Relaxed crystal structures

Y2NCl3 (C2/m), relaxed in PBE:
{"group": "C2/m", "cell": {"a": 17.184, "b": 3.829, "c": 11.027, "beta": 123.76}, "sites": [["Y", "4i", 0.0797, 0, 0.4579], ["Y", "4i", 0.3626, 0, 0.2083], ["N", "4i", 0.0763, 0, 0.6571], ["Cl", "4i", 0.1702, 0, 0.0115], ["Cl", "4i", 0.2861, 0, 0.3857], ["Cl", "4i", 0.46, 0, 0.7476]]}

Sr2NBr (R-3m), relaxed in PBE:
{"group": "R-3m", "cell": {"a": 3.95, "c": 22.192}, "sites": [["Sr", "6c", 0, 0, 0.273], ["N", "3a", 0, 0, 0], ["Br", "3b", 0, 0, 0.5]]}

ZrNBr (Pmmn), relaxed in PBE:
{"group": "Pmmn", "origin": 1, "cell": {"a": 4.14, "b": 3.625, "c": 9.85}, "sites": [["Zr", "2b", 0, 0.5, 0.0893], ["N", "2a", 0, 0, 0.9715], ["Br", "2a", 0, 0, 0.3029]]}

Cs2ZrWN4 (I-4), relaxed in PBE:
{"group": "I-4", "cell": {"a": 6.275, "c": 8.958}, "sites": [["Zr", "2a", 0, 0, 0], ["W", "2c", 0, 0.5, 0.25], ["Cs", "2b", 0, 0, 0.5], ["Cs", "2d", 0, 0.5, 0.75], ["N", "8g", 0.0612, 0.263, 0.1303]]}

Cs2CN2 (C2/m), relaxed in PBE:
{"group": "C2/m", "cell": {"a": 6.534, "b": 6.417, "c": 6.34, "beta": 108.28}, "sites": [["Cs", "4i", 0.6836, 0, 0.2895], ["C", "2a", 0, 0, 0], ["N", "4i", 0.1433, 0, 0.1842]]}

Cs2TiN2 (Ibam), relaxed in PBE:
{"group": "Ibam", "cell": {"a": 8.433, "b": 11.333, "c": 5.524}, "sites": [["Ti", "4a", 0, 0, 0.25], ["N", "8j", 0.1205, 0.0825, 0], ["Cs", "8j", 0.1662, 0.3496, 0]]}
